Relaxed structures from a DFT study of these cases:
- interstitial F in Mo3Al (Pm-3n)
- off-center F on Al's site in Mo3Al (Pm-3n)
- off-center F on Mo's site in Mo3Al (Pm-3n)

They can include metastable forms and reference structures, such as a clean host or a free molecule. Learned potentials proposed many of the starting structures, and made any amorphous part.

A periodic cell (Al54FMo161), relaxed in r2SCAN:
216
Lattice="14.8408 0 0 0 14.8408 0 0 0 14.8408" pbc="T T T"
Al 9.896 0.003 0.005
Mo 7.414 1.235 0.007
Mo 12.372 1.242 -0.001
Mo 2.465 3.701 0.013
Mo 7.416 3.708 0.003
Mo 12.361 3.717 -0.001
Al 4.941 4.941 0.001
Al 9.889 4.948 0.001
Al 14.837 4.954 0.001
Mo 7.418 6.182 -0.001
Mo 12.362 6.187 0
Mo 2.475 8.656 0.002
Mo 7.424 8.654 0
Al 9.897 9.899 0.001
Mo 2.482 11.13 0.003
Mo 7.425 11.128 0.002
Mo 12.377 11.133 0.001
Mo 7.42 13.603 0.006
Al 4.953 14.839 0.012
Mo 4.919 2.474 1.238
Mo 9.886 2.47 1.238
Mo 14.8 2.507 1.234
Mo 0.002 7.426 1.235
Mo 4.948 7.413 1.237
Mo 9.895 7.423 1.237
Mo 14.798 12.311 1.209
Mo 4.956 12.352 1.236
Mo 9.902 12.375 1.236
Mo 8.65 0.003 2.473
Mo 11.145 0.021 2.473
Mo 13.637 0.051 2.473
Al 2.413 2.401 2.473
Al 7.397 2.462 2.473
Al 12.353 2.479 2.473
Mo 1.233 4.941 2.473
Mo 3.698 4.922 2.473
Mo 6.176 4.94 2.473
Mo 8.649 4.942 2.473
Mo 11.125 4.955 2.473
Mo 13.601 4.953 2.473
Al 2.475 7.404 2.473
Al 7.421 7.416 2.473
Al 12.371 7.43 2.473
Mo 1.246 9.883 2.473
Mo 3.716 9.881 2.473
Mo 6.19 9.89 2.473
Mo 8.659 9.895 2.473
Mo 11.137 9.904 2.473
Mo 13.611 9.912 2.473
Al 2.519 12.34 2.473
Al 7.426 12.374 2.473
Al 12.36 12.399 2.473
F 0.768 13.923 2.473
Mo 3.634 14.827 2.473
Mo 6.129 14.833 2.473
Mo 4.919 2.474 3.709
Mo 9.886 2.47 3.709
Mo 14.8 2.507 3.713
Mo 0.002 7.426 3.712
Mo 4.948 7.413 3.71
Mo 9.895 7.423 3.71
Mo 14.798 12.311 3.738
Mo 4.956 12.352 3.71
Mo 9.902 12.375 3.711
Al 9.896 0.003 4.942
Mo 7.414 1.235 4.94
Mo 12.372 1.242 4.948
Mo 2.465 3.701 4.934
Mo 7.416 3.708 4.944
Mo 12.361 3.717 4.948
Al 4.941 4.941 4.946
Al 9.889 4.948 4.946
Al 14.837 4.954 4.946
Mo 2.472 6.177 4.95
Mo 7.418 6.182 4.948
Mo 12.362 6.187 4.947
Mo 2.475 8.656 4.944
Mo 7.424 8.654 4.947
Mo 12.365 8.66 4.95
Al 4.951 9.887 4.949
Al 9.897 9.899 4.946
Mo 2.482 11.13 4.944
Mo 7.425 11.128 4.945
Mo 12.377 11.133 4.946
Mo 7.42 13.603 4.941
Al 4.953 14.839 4.935
Al 0.024 0.036 4.97
Mo 2.495 1.218 4.982
Al 0.002 9.887 4.957
Mo 2.527 13.594 5.013
Mo 12.376 13.617 4.959
Mo 4.946 2.469 6.185
Mo 9.89 2.474 6.183
Mo 14.836 2.48 6.188
Mo -0.001 7.419 6.187
Mo 4.947 7.415 6.185
Mo 9.892 7.422 6.184
Mo 0.008 12.378 6.188
Mo 4.95 12.364 6.186
Mo 9.897 12.372 6.185
Mo 1.238 0.002 7.442
Mo 3.711 -0.001 7.425
Mo 8.659 0.001 7.417
Mo 11.13 0.002 7.42
Mo 13.606 0.003 7.418
Al 2.472 2.475 7.42
Al 7.419 2.472 7.418
Al 12.364 2.476 7.422
Mo 1.235 4.947 7.42
Mo 3.708 4.947 7.422
Mo 6.182 4.945 7.418
Mo 8.655 4.946 7.42
Mo 11.129 4.948 7.419
Mo 13.602 4.95 7.421
Al 2.473 7.419 7.42
Al 7.42 7.419 7.421
Al 12.366 7.423 7.421
Mo 1.239 9.893 7.42
Mo 3.714 9.889 7.422
Mo 6.186 9.894 7.42
Mo 8.659 9.893 7.42
Mo 11.132 9.898 7.418
Mo 13.606 9.894 7.426
Al 2.478 12.362 7.435
Al 7.423 12.367 7.418
Al 12.37 12.369 7.421
Mo 6.184 14.839 7.42
Mo 4.947 2.472 8.657
Mo 9.891 2.475 8.658
Mo 14.839 2.477 8.657
Mo 0 7.421 8.658
Mo 4.948 7.418 8.657
Mo 9.894 7.421 8.657
Mo 0.001 12.366 8.66
Mo 4.953 12.365 8.658
Mo 9.895 12.368 8.657
Al 4.946 -0.001 9.894
Al 9.892 0.002 9.894
Al 14.836 0.003 9.894
Mo 2.473 1.241 9.894
Mo 7.419 1.236 9.894
Mo 12.364 1.239 9.894
Mo 2.472 3.711 9.894
Mo 7.422 3.71 9.894
Mo 12.367 3.713 9.894
Al 0 4.949 9.894
Al 4.948 4.945 9.894
Al 9.894 4.948 9.894
Mo 2.475 6.182 9.894
Mo 7.419 6.182 9.894
Mo 12.365 6.185 9.894
Mo 2.476 8.654 9.894
Mo 7.422 8.657 9.894
Mo 12.368 8.659 9.894
Al 0.004 9.893 9.894
Al 4.95 9.892 9.894
Al 9.896 9.894 9.894
Mo 2.477 11.126 9.894
Mo 7.424 11.13 9.894
Mo 12.368 11.131 9.894
Mo 2.473 13.604 9.894
Mo 7.422 13.604 9.894
Mo 12.365 13.607 9.894
Mo 4.947 2.472 11.131
Mo 9.891 2.475 11.13
Mo 14.839 2.477 11.131
Mo 0 7.421 11.13
Mo 4.948 7.418 11.13
Mo 9.894 7.421 11.131
Mo 0.001 12.366 11.128
Mo 4.953 12.365 11.13
Mo 9.895 12.368 11.13
Mo 1.238 0.002 12.346
Mo 3.711 -0.001 12.363
Mo 8.659 0.001 12.37
Mo 11.13 0.002 12.368
Mo 13.606 0.003 12.37
Al 2.472 2.475 12.368
Al 7.419 2.472 12.369
Al 12.364 2.476 12.366
Mo 1.235 4.947 12.368
Mo 3.708 4.947 12.366
Mo 6.182 4.945 12.37
Mo 8.655 4.946 12.368
Mo 11.129 4.948 12.368
Mo 13.602 4.95 12.366
Al 2.473 7.419 12.368
Al 7.42 7.419 12.367
Al 12.366 7.423 12.367
Mo 1.239 9.893 12.368
Mo 3.714 9.889 12.365
Mo 6.186 9.894 12.368
Mo 8.659 9.893 12.368
Mo 11.132 9.898 12.37
Mo 13.606 9.894 12.361
Al 2.478 12.362 12.352
Al 7.423 12.367 12.37
Al 12.37 12.369 12.367
Mo 6.184 14.839 12.368
Mo 4.946 2.469 13.603
Mo 9.89 2.474 13.605
Mo 14.836 2.48 13.6
Mo -0.001 7.419 13.6
Mo 4.947 7.415 13.603
Mo 9.892 7.422 13.604
Mo 0.008 12.378 13.599
Mo 4.95 12.364 13.602
Mo 9.897 12.372 13.603
Al 0.024 0.036 14.818
Mo 2.495 1.218 14.805
Mo 2.472 6.177 14.838
Mo 12.365 8.66 14.838
Al 0.002 9.887 14.831
Al 4.951 9.887 14.839
Mo 2.527 13.594 14.774
Mo 12.376 13.617 14.829
